Relaxed surfaces of Cu2C3S3 (P-1)

Miller indices refer to the conventional cell with roughly a = 3.9 Å, b = 8.2 Å, c = 8.3 Å, alpha = 64.0°, beta = 83.5°, gamma = 84.5°. A slab's termination, or an adsorbate's site, needn't be the most stable one. Unless it was free, the lattice is the bulk crystal's, which may come from another functional.

A (111) slab with CO2H added as an adsorbate (19 C, 12 Cu, 1 H, 2 O and 18 S atoms), relaxed in r2SCAN with the first 32 atoms held:
52
Lattice="8.6998 0 0 -4.2666 7.5854 0 0 0 23.487" pbc="T T F"
S 3.543 4.637 6.315
Cu 3.881 2.447 6.487
S 6.245 2.987 6.481
S 4.564 0.13 6.642
C -2.447 4.739 6.699
C 5.047 5.447 6.66
Cu 1.913 6.118 6.663
S 7.811 0.14 6.844
Cu -0.284 2.366 6.823
S 0.279 4.559 6.776
C -1.225 5.429 6.776
C -3.647 6.842 6.831
C -1.219 6.83 6.84
C -2.428 7.517 6.934
S 1.851 1.675 7.177
Cu 5.423 1.63 8.191
Cu 2.02 1.949 9.391
S 4.828 2.194 10.221
S -1.136 3.744 10.251
S -1.111 6.869 10.308
C 4.835 3.945 10.406
C 6.057 4.623 10.379
Cu 6.981 1.535 10.494
C 3.627 4.636 10.533
Cu 0.497 5.328 10.494
C -2.632 6.019 10.454
C 3.637 6.033 10.608
C 4.859 6.711 10.581
S 2.106 3.786 10.679
S 2.131 6.911 10.736
S 0.434 0.877 10.766
Cu 3.241 1.122 11.596
Cu -0.417 3.271 12.247
S 3.102 1.537 13.78
Cu 5.22 0.834 13.957
Cu 0.939 0.851 13.988
S 5.864 3.069 13.968
C 3.135 3.28 14.034
C 4.356 3.957 14.086
C 1.933 3.966 14.197
Cu -1.22 4.717 14.197
C 4.368 5.354 14.215
S 0.416 3.075 14.261
C 1.92 5.357 14.326
C 3.147 6.028 14.304
S -2.84 6.235 14.285
S 7.404 0.186 14.379
S 0.435 6.239 14.505
H 6.629 2.176 15.887
C 7.343 0.434 16.292
O 6.967 1.638 16.645
O 3.391 7.127 16.999

A (111) slab with CO2H added as an adsorbate (19 C, 12 Cu, 1 H, 2 O and 18 S atoms), relaxed in r2SCAN with the first 32 atoms held:
52
Lattice="8.6998 0 0 -4.2666 7.5854 0 0 0 23.487" pbc="T T F"
S 3.543 4.637 6.315
Cu 3.881 2.447 6.487
S 6.245 2.987 6.481
S 4.564 0.13 6.642
C -2.447 4.739 6.699
C 5.047 5.447 6.66
Cu 1.913 6.118 6.663
S 7.811 0.14 6.844
Cu -0.284 2.366 6.823
S 0.279 4.559 6.776
C -1.225 5.429 6.776
C -3.647 6.842 6.831
C -1.219 6.83 6.84
C -2.428 7.517 6.934
S 1.851 1.675 7.177
Cu 5.423 1.63 8.191
Cu 2.02 1.949 9.391
S 4.828 2.194 10.221
S -1.136 3.744 10.251
S -1.111 6.869 10.308
C 4.835 3.945 10.406
C 6.057 4.623 10.379
Cu 6.981 1.535 10.494
C 3.627 4.636 10.533
Cu 0.497 5.328 10.494
C -2.632 6.019 10.454
C 3.637 6.033 10.608
C 4.859 6.711 10.581
S 2.106 3.786 10.679
S 2.131 6.911 10.736
S 0.434 0.877 10.766
Cu 3.241 1.122 11.596
Cu 0.643 1.194 12.905
S 3.709 1.322 13.787
S 6.464 2.856 13.977
C 3.741 3.061 14.016
Cu 5.875 0.645 14.069
C 4.963 3.737 14.063
C 2.534 3.762 14.154
Cu -0.605 4.453 14.198
C 4.974 5.137 14.19
C 2.536 5.161 14.233
C 3.761 5.848 14.242
S 1.022 2.903 14.328
S -2.219 5.985 14.257
S 1.033 6.037 14.32
S 8.038 0 14.419
Cu 1.719 0.55 15.024
C 2.186 0.776 16.884
O 3.354 1.435 17.072
O 1.507 0.376 17.789
H 3.493 1.503 18.034

A (111) slab with CO2H added as an adsorbate (19 C, 12 Cu, 1 H, 2 O and 18 S atoms), relaxed in r2SCAN with the first 32 atoms held:
52
Lattice="8.6998 0 0 -4.2666 7.5854 0 0 0 23.487" pbc="T T F"
S 3.543 4.637 6.315
Cu 3.881 2.447 6.487
S 6.245 2.987 6.481
S 4.564 0.13 6.642
C -2.447 4.739 6.699
C 5.047 5.447 6.66
Cu 1.913 6.118 6.663
S 7.811 0.14 6.844
Cu -0.284 2.366 6.823
S 0.279 4.559 6.776
C -1.225 5.429 6.776
C -3.647 6.842 6.831
C -1.219 6.83 6.84
C -2.428 7.517 6.934
S 1.851 1.675 7.177
Cu 5.423 1.63 8.191
Cu 2.02 1.949 9.391
S 4.828 2.194 10.221
S -1.136 3.744 10.251
S -1.111 6.869 10.308
C 4.835 3.945 10.406
C 6.057 4.623 10.379
Cu 6.981 1.535 10.494
C 3.627 4.636 10.533
Cu 0.497 5.328 10.494
C -2.632 6.019 10.454
C 3.637 6.033 10.608
C 4.859 6.711 10.581
S 2.106 3.786 10.679
S 2.131 6.911 10.736
S 0.434 0.877 10.766
Cu 3.241 1.122 11.596
Cu 0.804 1.075 13.043
S 3.581 1.484 13.713
S 6.289 3.023 13.901
S -2.389 6.148 13.863
C 3.563 3.211 13.969
C 4.792 3.904 13.993
Cu -0.778 4.587 14.05
C 2.35 3.9 14.102
C 4.788 5.3 14.073
S 0.832 3.05 14.18
C 2.355 5.296 14.218
C 3.577 6.003 14.202
S 7.855 0.14 14.391
S 0.845 6.147 14.355
Cu 5.683 0.81 14.524
Cu 2.295 0.262 15.179
O 5.118 1.189 16.482
O 2.91 0.82 16.869
C 4.095 1.136 17.191
H 4.216 1.401 18.254

A (111) slab with CO2H added as an adsorbate (19 C, 12 Cu, 1 H, 2 O and 18 S atoms), relaxed in r2SCAN with the first 32 atoms held:
52
Lattice="8.6998 0 0 -4.2666 7.5854 0 0 0 23.487" pbc="T T F"
S 3.543 4.637 6.315
Cu 3.881 2.447 6.487
S 6.245 2.987 6.481
S 4.564 0.13 6.642
C -2.447 4.739 6.699
C 5.047 5.447 6.66
Cu 1.913 6.118 6.663
S 7.811 0.14 6.844
Cu -0.284 2.366 6.823
S 0.279 4.559 6.776
C -1.225 5.429 6.776
C -3.647 6.842 6.831
C -1.219 6.83 6.84
C -2.428 7.517 6.934
S 1.851 1.675 7.177
Cu 5.423 1.63 8.191
Cu 2.02 1.949 9.391
S 4.828 2.194 10.221
S -1.136 3.744 10.251
S -1.111 6.869 10.308
C 4.835 3.945 10.406
C 6.057 4.623 10.379
Cu 6.981 1.535 10.494
C 3.627 4.636 10.533
Cu 0.497 5.328 10.494
C -2.632 6.019 10.454
C 3.637 6.033 10.608
C 4.859 6.711 10.581
S 2.106 3.786 10.679
S 2.131 6.911 10.736
S 0.434 0.877 10.766
Cu 3.241 1.122 11.596
Cu 0.926 1.142 13.035
S 3.223 1.585 13.753
S 5.967 3.146 13.917
C 3.239 3.332 13.911
S 0.516 3.193 13.963
C 2.029 4.03 13.992
C 4.465 4.009 13.974
Cu 5.406 0.93 14.072
Cu -1.105 4.739 14.082
C 2.038 5.437 14.1
C 4.465 5.404 14.1
C 3.261 6.11 14.151
S -2.745 6.302 14.214
S 0.552 6.321 14.168
S 7.585 0.261 14.322
Cu 0.784 0.389 15.567
O 2.328 0.738 16.859
O 0.319 1.539 17.187
C 1.518 1.412 17.554
H 1.861 1.892 18.48

A (111) slab with CO2H added as an adsorbate (19 C, 12 Cu, 1 H, 2 O and 18 S atoms), relaxed in r2SCAN with the first 32 atoms held:
52
Lattice="8.6998 0 0 -4.2666 7.5854 0 0 0 23.487" pbc="T T F"
S 3.543 4.637 6.315
Cu 3.881 2.447 6.487
S 6.245 2.987 6.481
S 4.564 0.13 6.642
C -2.447 4.739 6.699
C 5.047 5.447 6.66
Cu 1.913 6.118 6.663
S 7.811 0.14 6.844
Cu -0.284 2.366 6.823
S 0.279 4.559 6.776
C -1.225 5.429 6.776
C -3.647 6.842 6.831
C -1.219 6.83 6.84
C -2.428 7.517 6.934
S 1.851 1.675 7.177
Cu 5.423 1.63 8.191
Cu 2.02 1.949 9.391
S 4.828 2.194 10.221
S -1.136 3.744 10.251
S -1.111 6.869 10.308
C 4.835 3.945 10.406
C 6.057 4.623 10.379
Cu 6.981 1.535 10.494
C 3.627 4.636 10.533
Cu 0.497 5.328 10.494
C -2.632 6.019 10.454
C 3.637 6.033 10.608
C 4.859 6.711 10.581
S 2.106 3.786 10.679
S 2.131 6.911 10.736
S 0.434 0.877 10.766
Cu 3.241 1.122 11.596
Cu -0.939 3.472 12.528
S 3.297 1.365 13.801
S -2.626 6.088 13.834
S 0.637 6.101 13.84
Cu 1.085 0.715 13.915
Cu 5.491 0.7 13.923
S 6.038 2.875 13.942
C 3.327 3.123 13.959
C 2.115 3.809 14.019
C 4.557 3.794 13.953
C 4.573 5.204 14.023
S 0.609 2.924 14.092
C 2.127 5.219 14.057
C 3.357 5.906 14.111
S 7.636 0.054 14.258
Cu -0.992 5.38 15.255
O -2.09 4.702 16.833
O 0.086 4.897 16.906
C -1.003 4.582 17.461
H -1.003 4.205 18.491

A (111) slab with CO2H added as an adsorbate (19 C, 12 Cu, 1 H, 2 O and 18 S atoms), relaxed in r2SCAN with the first 32 atoms held:
52
Lattice="8.6998 0 0 -4.2666 7.5854 0 0 0 23.487" pbc="T T F"
S 3.543 4.637 6.315
Cu 3.881 2.447 6.487
S 6.245 2.987 6.481
S 4.564 0.13 6.642
C -2.447 4.739 6.699
C 5.047 5.447 6.66
Cu 1.913 6.118 6.663
S 7.811 0.14 6.844
Cu -0.284 2.366 6.823
S 0.279 4.559 6.776
C -1.225 5.429 6.776
C -3.647 6.842 6.831
C -1.219 6.83 6.84
C -2.428 7.517 6.934
S 1.851 1.675 7.177
Cu 5.423 1.63 8.191
Cu 2.02 1.949 9.391
S 4.828 2.194 10.221
S -1.136 3.744 10.251
S -1.111 6.869 10.308
C 4.835 3.945 10.406
C 6.057 4.623 10.379
Cu 6.981 1.535 10.494
C 3.627 4.636 10.533
Cu 0.497 5.328 10.494
C -2.632 6.019 10.454
C 3.637 6.033 10.608
C 4.859 6.711 10.581
S 2.106 3.786 10.679
S 2.131 6.911 10.736
S 0.434 0.877 10.766
Cu 3.241 1.122 11.596
Cu -1.005 3.387 12.522
S 0.726 6.107 13.531
S 3.305 1.403 13.791
C 2.168 5.253 13.901
Cu 1.128 0.739 14.044
C 3.353 3.151 13.965
C 2.151 3.846 13.959
C 4.587 3.829 14.019
C 3.391 5.945 14.022
S 6.078 2.921 14.132
S 0.626 2.987 14.084
C 4.599 5.236 14.054
S -2.62 6.141 14.089
S 7.657 0.089 14.158
Cu 5.412 0.613 14.371
Cu -0.82 4.881 14.685
O 0.681 7.535 16.301
O -0.26 5.46 16.474
C 0.256 6.529 16.906
H 0.338 6.563 18.008

A (111) slab with CO2H added as an adsorbate (19 C, 12 Cu, 1 H, 2 O and 18 S atoms), relaxed in r2SCAN with the first 32 atoms held:
52
Lattice="8.6998 0 0 -4.2666 7.5854 0 0 0 23.487" pbc="T T F"
S 3.543 4.637 6.315
Cu 3.881 2.447 6.487
S 6.245 2.987 6.481
S 4.564 0.13 6.642
C -2.447 4.739 6.699
C 5.047 5.447 6.66
Cu 1.913 6.118 6.663
S 7.811 0.14 6.844
Cu -0.284 2.366 6.823
S 0.279 4.559 6.776
C -1.225 5.429 6.776
C -3.647 6.842 6.831
C -1.219 6.83 6.84
C -2.428 7.517 6.934
S 1.851 1.675 7.177
Cu 5.423 1.63 8.191
Cu 2.02 1.949 9.391
S 4.828 2.194 10.221
S -1.136 3.744 10.251
S -1.111 6.869 10.308
C 4.835 3.945 10.406
C 6.057 4.623 10.379
Cu 6.981 1.535 10.494
C 3.627 4.636 10.533
Cu 0.497 5.328 10.494
C -2.632 6.019 10.454
C 3.637 6.033 10.608
C 4.859 6.711 10.581
S 2.106 3.786 10.679
S 2.131 6.911 10.736
S 0.434 0.877 10.766
Cu 3.241 1.122 11.596
Cu -0.811 3.527 12.522
S 5.982 2.743 13.447
S 3.328 1.366 13.784
C 4.63 3.757 13.825
S -2.477 6.01 13.867
C 3.373 3.116 13.951
C 4.705 5.159 14.001
Cu 1.221 0.682 14.069
S 0.66 3.007 14.222
C 2.21 3.84 14.175
C 3.533 5.883 14.276
C 2.277 5.238 14.356
S 7.873 0.008 14.585
Cu 5.737 0.791 14.718
S 0.848 6.159 14.692
Cu -0.844 4.654 14.894
O 5.663 1.846 16.414
O -1.822 3.778 16.354
C 6.173 2.889 16.891
H 5.96 3.054 17.963

A (111) slab with CO2H added as an adsorbate (19 C, 12 Cu, 1 H, 2 O and 18 S atoms), relaxed in HSE06+D4 with the first 32 atoms held:
52
Lattice="8.6998 0 0 -4.2666 7.5854 0 0 0 23.487" pbc="T T F"
S 3.543 4.637 6.315
Cu 3.881 2.447 6.487
S 6.245 2.987 6.481
S 4.564 0.13 6.642
C -2.447 4.739 6.699
C 5.047 5.447 6.66
Cu 1.913 6.118 6.663
S 7.811 0.14 6.844
Cu -0.284 2.366 6.823
S 0.279 4.559 6.776
C -1.225 5.429 6.776
C -3.647 6.842 6.831
C -1.219 6.83 6.84
C -2.428 7.517 6.934
S 1.851 1.675 7.177
Cu 5.423 1.63 8.191
Cu 2.02 1.949 9.391
S 4.828 2.194 10.221
S -1.136 3.744 10.251
S -1.111 6.869 10.308
C 4.835 3.945 10.406
C 6.057 4.623 10.379
Cu 6.981 1.535 10.494
C 3.627 4.636 10.533
Cu 0.497 5.328 10.494
C -2.632 6.019 10.454
C 3.637 6.033 10.608
C 4.859 6.711 10.581
S 2.106 3.786 10.679
S 2.131 6.911 10.736
S 0.434 0.877 10.766
Cu 3.241 1.122 11.596
Cu -0.547 3.279 12.295
Cu 0.899 1.086 13.078
S 3.139 1.664 13.787
S 5.9 3.213 13.848
Cu 5.284 1.005 13.948
C 3.176 3.413 13.883
C 4.394 4.09 13.86
C 4.4 5.481 13.934
C 1.977 4.102 14.042
S -2.81 6.381 13.963
S 7.468 0.316 14.118
C 1.966 5.492 14.126
C 3.19 6.155 14.051
S 0.477 3.213 14.238
Cu -1.188 4.846 14.167
S 0.484 6.372 14.332
H -3.598 7.216 15.757
C 7.751 0.639 15.964
O 0.108 0.058 16.452
O 6.985 1.329 16.54

A (010) slab (24 C, 16 Cu and 24 S atoms), relaxed in r2SCAN+rVV10:
64
Lattice="7.6092 0 0 3.0634 8.2278 0 0 0 28.8027" pbc="T T F"
S 4.745 1.727 7.592
S 1.16 2.22 7.625
Cu 6.837 1.019 7.691
Cu 2.752 0.543 7.945
S 3.697 7.71 8.82
S 5.81 4.351 8.989
C 5.13 1.744 9.331
C 1.4 2.015 9.368
S 7.06 7.497 9.365
S 2.144 4.652 9.469
Cu 7.704 5.366 9.614
Cu 4.177 5.695 9.748
C 1.121 0.756 9.954
C 5.653 2.894 9.956
C 4.896 0.587 10.088
C 1.927 3.045 10.159
C 1.385 0.536 11.309
C 6.022 2.85 11.315
Cu 6.204 6.333 11.332
C 5.292 0.538 11.422
C 2.229 2.803 11.504
Cu 2.243 5.957 11.456
C 5.841 1.664 12.046
S 4.229 7.174 12.043
C 1.957 1.563 12.086
S 6.768 4.225 12.099
S 8.167 7.271 12.317
S 2.964 4.052 12.457
S 6.257 1.585 13.737
S 2.351 1.316 13.769
Cu 6.839 3.731 14.259
Cu 4.437 7.523 14.306
Cu 2.955 3.388 14.543
Cu 8.42 7.823 14.497
S 7.443 5.802 15.034
S 3.537 5.534 15.066
S 6.83 3.067 16.345
S 4.691 8.076 16.486
S 3.026 2.894 16.704
C 7.837 5.555 16.716
C 3.953 5.455 16.757
S 8.628 8.173 16.759
Cu 7.55 1.162 17.347
C 7.564 4.316 17.299
C 4.501 6.581 17.38
Cu 3.59 0.786 17.471
C 3.772 4.269 17.488
C 8.409 6.582 17.494
C 7.867 4.073 18.644
C 4.898 6.532 18.714
C 4.141 4.225 18.847
C 8.672 6.363 18.849
Cu 5.617 1.424 19.055
Cu 2.089 1.753 19.189
S 7.65 2.467 19.334
C 8.394 5.104 19.435
S 5.797 7.85 19.438
C 4.664 5.375 19.472
S 3.983 2.768 19.814
S 9.16 7.636 19.983
Cu 7.042 6.575 20.858
Cu 2.957 6.1 21.111
S 8.634 4.898 21.177
S 5.049 5.391 21.211

A (010) slab (36 C, 24 Cu and 36 S atoms), relaxed in r2SCAN+rVV10:
96
Lattice="7.6092 0 0 3.0634 8.2278 0 0 0 36.134" pbc="T T F"
S 4.724 1.794 7.614
S 1.125 2.23 7.603
Cu 6.798 1.044 7.677
Cu 2.736 0.587 7.92
S 3.656 7.712 8.791
S 5.782 4.381 9.081
C 1.358 2.016 9.346
S 7.031 7.52 9.317
C 5.099 1.769 9.355
S 2.116 4.645 9.445
Cu 7.703 5.41 9.553
Cu 4.122 5.719 9.772
C 1.082 0.754 9.927
C 5.62 2.902 10.013
C 4.859 0.593 10.08
C 1.881 3.044 10.141
C 1.349 0.53 11.281
Cu 6.164 6.248 11.311
C 5.244 0.512 11.417
C 5.975 2.825 11.375
Cu 9.796 5.94 11.433
C 2.177 2.801 11.486
S 4.202 7.163 12.008
C 1.909 1.559 12.063
C 5.789 1.621 12.072
S 6.692 4.174 12.215
S 8.106 7.222 12.268
S 2.908 4.047 12.446
S 2.305 1.314 13.746
S 6.196 1.5 13.765
Cu 4.493 7.486 14.266
Cu 6.795 3.609 14.371
Cu 8.414 7.693 14.427
Cu 2.924 3.379 14.53
S 3.638 5.498 15.04
S 7.491 5.677 15.039
S 4.89 7.996 16.449
S 6.852 3.002 16.526
S 8.76 8.085 16.617
S 3.019 2.891 16.711
C 4.096 5.409 16.72
C 7.932 5.49 16.716
Cu 7.676 0.991 17.103
Cu 3.787 0.82 17.216
C 3.871 4.236 17.449
C 7.672 4.286 17.378
C 4.701 6.503 17.351
C 8.549 6.535 17.415
C 8.045 4.144 18.719
C 5.113 6.442 18.685
C 4.283 4.175 18.783
C 8.921 6.392 18.756
Cu 2.134 1.63 18.918
Cu 5.854 1.459 19.031
C 8.661 5.188 19.418
C 4.888 5.269 19.414
S 5.965 7.787 19.423
S 7.834 2.593 19.517
S 9.742 7.676 19.608
S 4.094 2.682 19.685
S 9.103 5.001 21.095
S 5.346 5.18 21.094
Cu 6.06 7.3 21.604
Cu 8.179 2.986 21.707
Cu 9.798 7.069 21.763
Cu 4.491 3.192 21.868
S 7.334 0.95 22.369
S 3.616 1.136 22.388
S 6.076 6.631 23.688
S 8.487 3.456 23.866
S 9.901 6.504 23.919
C 7.741 0.83 24.062
C 4.011 0.892 24.071
S 4.782 3.516 24.126
C 6.807 7.877 24.648
C 8.286 1.938 24.717
Cu 6.797 4.739 24.701
Cu 2.82 4.43 24.823
C 3.009 7.854 24.759
C 4.572 1.92 24.853
C 7.103 7.634 25.993
C 1.062 1.857 26.054
C 3.364 7.776 26.121
C 4.838 1.697 26.207
Cu 4.862 4.959 26.362
Cu 8.89 5.268 26.581
S 6.868 6.033 26.689
C 4.562 0.435 26.788
C 0.821 0.682 26.779
S 1.953 3.158 26.817
S 3.202 6.297 27.053
S 5.328 2.966 27.343
Cu 3.184 1.864 28.214
S 4.796 0.221 28.531
S 1.196 0.656 28.52
Cu 6.732 1.406 28.457

A (100) slab (36 C, 24 Cu and 36 S atoms), relaxed in r2SCAN+rVV10 with the first 34 atoms held:
96
Lattice="8.2612 0 0 1.0257 14.695 0 0 0 25.4827" pbc="T T F"
Cu 4.985 7.096 10.851
Cu 1.367 14.444 10.851
S 0.916 1.901 10.987
S 5.559 9.248 10.987
Cu 2.99 2.436 11.649
Cu 7.633 9.784 11.649
S 6.588 0.327 11.754
S 2.97 7.674 11.754
C 7.968 2.668 11.988
C 4.35 10.015 11.988
S 1.386 4.822 12.151
S 6.03 12.169 12.151
C 6.794 1.975 12.296
C 3.176 9.322 12.296
C 8.133 3.978 12.446
C 4.515 11.326 12.446
Cu 1.025 6.971 12.741
Cu 5.668 14.318 12.741
C 5.796 2.615 13.037
C 2.178 9.963 13.037
C 7.135 4.619 13.187
C 3.517 11.966 13.187
S 4.281 1.772 13.331
S 0.664 9.12 13.331
C 5.961 3.926 13.494
C 2.343 11.273 13.494
S 7.341 6.267 13.728
S 3.723 13.614 13.728
Cu 2.678 4.158 13.834
Cu 7.321 11.505 13.834
S 4.752 4.693 14.496
S 1.134 12.04 14.496
Cu 5.326 6.845 14.632
Cu 1.708 14.192 14.632
S 0.661 2.087 7.235
S 5.193 9.225 7.357
S 2.59 7.805 8.013
S 6.4 0.446 8.057
C 7.627 2.875 8.143
S 1.054 5.009 8.243
C 3.954 10.13 8.159
S 5.67 12.259 8.2
Cu 0.417 0.162 8.348
Cu 6.842 10.217 8.391
C 6.469 2.157 8.476
Cu 2.296 2.899 8.459
C 2.737 9.472 8.461
C 4.11 11.475 8.538
C 7.779 4.192 8.58
Cu 0.681 7.153 8.945
Cu 5.406 14.449 8.89
C 5.444 2.811 9.177
C 1.736 10.163 9.152
C 3.074 12.169 9.163
C 6.771 4.835 9.303
S 3.204 13.902 9.44
S 3.964 1.922 9.521
S 8.512 9.301 9.515
C 1.902 11.496 9.544
C 5.591 4.141 9.604
S 7 6.471 9.87
Cu 6.888 12.068 10.049
Cu 2.301 4.778 10.054
S 9.027 12.278 10.626
S 4.425 4.912 10.677
S 1.243 1.682 14.805
S 5.927 9.01 14.856
Cu 3.367 1.815 15.428
Cu 8.066 9.221 15.434
S 6.929 0.122 15.613
C 8.338 2.453 15.878
C 4.792 9.793 15.939
S 1.704 4.671 15.962
S 3.489 7.386 16.043
S 6.442 11.987 15.968
C 7.158 1.759 16.18
C 8.485 3.783 16.306
C 3.62 9.12 16.32
C 4.957 11.126 16.331
Cu 6.013 14.135 16.538
Cu 1.287 6.839 16.593
C 6.15 2.402 16.903
C 2.584 9.813 16.945
Cu 3.372 3.695 17.023
C 7.46 4.437 17.007
C 3.956 11.817 17.021
Cu 5.251 6.431 17.135
Cu 8.113 11.071 17.091
S 4.613 1.585 17.24
C 6.301 3.719 17.34
S 1.023 9.029 17.282
C 2.739 11.158 17.323
S 7.529 6.148 17.425
S 4.103 13.483 17.469
S 1.501 12.064 18.126
S 5.007 4.507 18.248

A (011) slab (24 C, 16 Cu and 24 S atoms), relaxed in r2SCAN+rVV10:
64
Lattice="7.6092 0 0 0.0688 8.6915 0 0 0 28.0204" pbc="T T F"
S 7.442 1.823 7.542
S 3.292 2.487 7.626
Cu 1.141 3.627 7.91
Cu 4.644 4.211 8.178
Cu 1.044 8.671 8.157
S 6.714 4.572 8.868
S 6.737 7.813 8.968
C 6.651 1.847 9.116
S 2.676 5.061 9.078
S 2.977 8.294 9.125
C 2.795 2.349 9.319
C 6.343 3.062 9.737
C 6.347 0.642 9.774
C 2.566 1.124 9.968
C 2.462 3.547 9.981
Cu 6.247 6.208 10.448
Cu 2.26 6.68 10.581
C 5.766 3.103 11.014
C 5.809 0.684 11.065
C 2.024 1.133 11.266
C 1.912 3.554 11.26
C 5.496 1.901 11.68
S 5.368 4.621 11.768
C 1.679 2.33 11.906
S 1.533 5.064 12.036
S 5.683 7.875 11.958
S 1.887 8.301 12.131
S 4.69 1.949 13.232
Cu 7.455 7.959 13.271
Cu 3.799 8.05 13.356
S 0.933 2.327 13.479
Cu 4.627 4.095 13.878
Cu 0.797 4.449 14.142
S 4.492 6.217 14.541
Cu 1.625 0.495 14.664
Cu 5.579 0.585 14.75
S 0.735 6.595 14.788
S 3.538 0.244 15.889
S 3.891 3.48 15.984
S 7.351 0.669 16.063
C 3.746 6.214 16.114
S 0.057 3.923 16.252
C 7.538 6.643 16.34
C 3.512 4.991 16.761
C 3.4 7.411 16.754
C 7.268 5.441 17.006
C 7.225 7.86 16.955
Cu 3.164 1.865 17.439
Cu 6.787 2.336 17.572
C 2.963 4.997 18.039
C 2.858 7.421 18.053
C 6.687 7.902 18.246
C 6.69 5.482 18.284
C 2.629 6.196 18.701
S 2.448 0.25 18.895
S 2.748 3.483 18.943
C 6.383 6.697 18.905
S 6.297 0.731 19.053
S 6.319 3.972 19.152
Cu 0.781 4.333 19.843
Cu 4.45 8.565 19.863
Cu 4.284 4.917 20.111
S 2.133 6.058 20.394
S 5.591 6.721 20.479

A (001) slab (24 C, 16 Cu and 24 S atoms), relaxed in r2SCAN+rVV10:
64
Lattice="7.6092 0 0 0.8099 8.1497 0 0 0 28.9432" pbc="T T F"
S 7.213 7.906 7.611
Cu 1.479 6.789 7.712
S 3.502 7.72 7.663
Cu 3.348 1.706 8.266
S 1.219 2.03 9.113
S 8.025 5.229 9.101
S 5.303 2.177 9.153
Cu 2.519 3.872 9.193
S 4.287 5.194 9.271
C 6.985 7.752 9.319
C 3.199 7.686 9.408
C 5.609 0.68 10.029
C 7.356 6.584 10.025
C 1.788 0.635 10.073
C 3.585 6.552 10.136
Cu 0.569 3.558 10.732
Cu 4.578 3.601 10.813
C 5.381 0.591 11.403
C 7.149 6.498 11.403
C 1.57 0.577 11.45
C 3.379 6.496 11.515
C 6.575 7.581 12.087
S 4.572 1.895 12.24
C 2.787 7.586 12.161
S 0.756 1.886 12.268
S 7.614 5.064 12.278
S 3.854 5.076 12.411
S 6.414 7.509 13.835
S 2.607 7.534 13.906
Cu 1.614 2.229 14.33
Cu 5.374 2.262 14.3
Cu 6.795 5.363 14.41
Cu 3.038 5.418 14.533
Cu 3.649 0.369 14.643
Cu 7.409 0.402 14.613
S 7.226 3.247 15.037
S 3.419 3.272 15.109
S 5.979 5.705 16.532
S 0.658 0.745 16.675
S 4.451 0.736 16.704
S 2.219 5.716 16.666
C 7.046 3.195 16.782
C 3.258 3.199 16.856
C 6.454 4.285 17.428
C 3.642 2.04 17.54
C 7.453 2.054 17.493
C 2.684 4.282 17.541
Cu 5.255 7.18 18.13
Cu 1.654 7.222 18.211
C 6.248 4.228 18.807
C 3.414 1.951 18.914
C 7.235 1.996 18.87
C 2.477 4.197 18.919
C 6.634 3.095 19.535
C 2.848 3.029 19.624
S 5.546 5.587 19.672
Cu 7.314 6.908 19.75
S 3.72 0.454 19.79
S 0.195 0.601 19.83
S 1.808 5.551 19.842
Cu 5.675 0.925 20.677
Cu 0.745 3.992 21.232
S 2.62 2.875 21.333
S 6.331 3.06 21.28

A (110) slab (18 C, 12 Cu and 18 S atoms), relaxed in r2SCAN+rVV10 with the first 16 atoms held:
48
Lattice="8.2612 0 0 -3.2764 8.0406 0 0 0 24.0152" pbc="T T F"
Cu 4.643 2.334 10.525
S 5.004 0.16 11.015
S 1.257 5.076 11.361
S 2.697 2.177 11.727
Cu 3.331 5.859 11.693
C 0.213 7.595 11.671
C 0.048 6.223 11.884
C 2.491 0.468 12.024
Cu 0.683 3.112 12.253
C -1.126 5.756 12.481
C 1.317 0.001 12.621
Cu 6.296 0.365 12.812
S -1.332 4.047 12.778
C -2.124 6.67 12.834
S 0.108 1.149 13.144
S 4.623 6.064 13.49
S 1.497 6.563 7.579
S 0.904 3.466 7.772
C -0.099 5.993 8.14
S 2.414 0.6 8.188
C -0.346 4.609 8.248
Cu 4.636 0.827 8.337
C -1.096 6.919 8.469
Cu 2.572 4.669 8.564
Cu 0.385 1.542 8.739
C -1.568 4.145 8.758
S 6.468 2.391 9.036
C -2.3 6.455 9.028
C 5.735 5.078 9.175
Cu 2.74 7.008 9.365
S 4.83 7.634 9.668
S 4.261 4.487 9.952
Cu 4.998 3.917 14.044
S 5.364 1.762 14.542
S 1.557 6.642 14.819
C 3.862 1.147 15.221
Cu 3.672 7.129 15.212
S 3.021 3.776 15.257
C 0.396 7.814 15.418
C 2.851 2.061 15.556
Cu 0.957 4.686 15.669
Cu 7.003 1.407 15.994
C -0.797 7.327 15.983
C 1.662 1.586 16.111
C 1.457 0.21 16.299
S -1.005 5.622 16.277
S 0.415 2.742 16.568
S 4.886 7.711 16.939

A (101) slab (18 C, 12 Cu and 18 S atoms), relaxed in r2SCAN+rVV10 with the first 20 atoms held:
48
Lattice="8.1899 0 0 3.2729 8.1468 0 0 0 24.459" pbc="T T F"
S 1.785 0.212 10.43
Cu 2.013 2.492 10.51
Cu 3.649 6.565 10.51
S 2.241 4.771 10.59
S 8.115 2.771 11.322
S 10.162 7.8 11.311
C 9.043 5.328 11.493
Cu 5.267 2.197 11.589
C 8.028 4.441 11.865
C 8.94 6.675 11.851
C 6.925 4.873 12.608
C 7.837 7.107 12.594
Cu 7.325 1.204 12.87
C 6.822 6.22 12.966
S 4.477 0.63 13.137
S 5.702 3.748 13.148
Cu 2.389 0.91 13.949
Cu 4.025 4.983 13.949
S 5.434 6.777 13.869
S 2.617 3.189 14.029
S 9.816 5.854 7.159
S 7.3 4.222 7.659
S 6.769 0.775 7.964
C 8.529 6.653 7.989
Cu 3.195 7.135 8.012
C 7.367 5.895 8.228
C 8.583 8.021 8.4
Cu 5.326 3.572 8.466
S 4.741 5.681 8.833
C 6.281 6.503 8.847
C 4.222 0.429 9.098
Cu 7.357 2.525 9.257
C 6.362 7.796 9.385
S 4.163 2.118 9.652
S 8.493 1.147 14.792
C 9.448 3.704 15
S 2.497 6.137 15.106
Cu 4.659 0.789 15.348
C 8.412 2.815 15.344
C 9.381 5.036 15.459
Cu 6.181 7.09 15.939
Cu 6.883 0.001 15.957
C 7.294 3.22 16.074
C 8.262 5.464 16.168
C 7.164 4.59 16.431
S 6.106 2.047 16.656
S 8.238 7.126 16.832
S 5.676 5.19 17.071
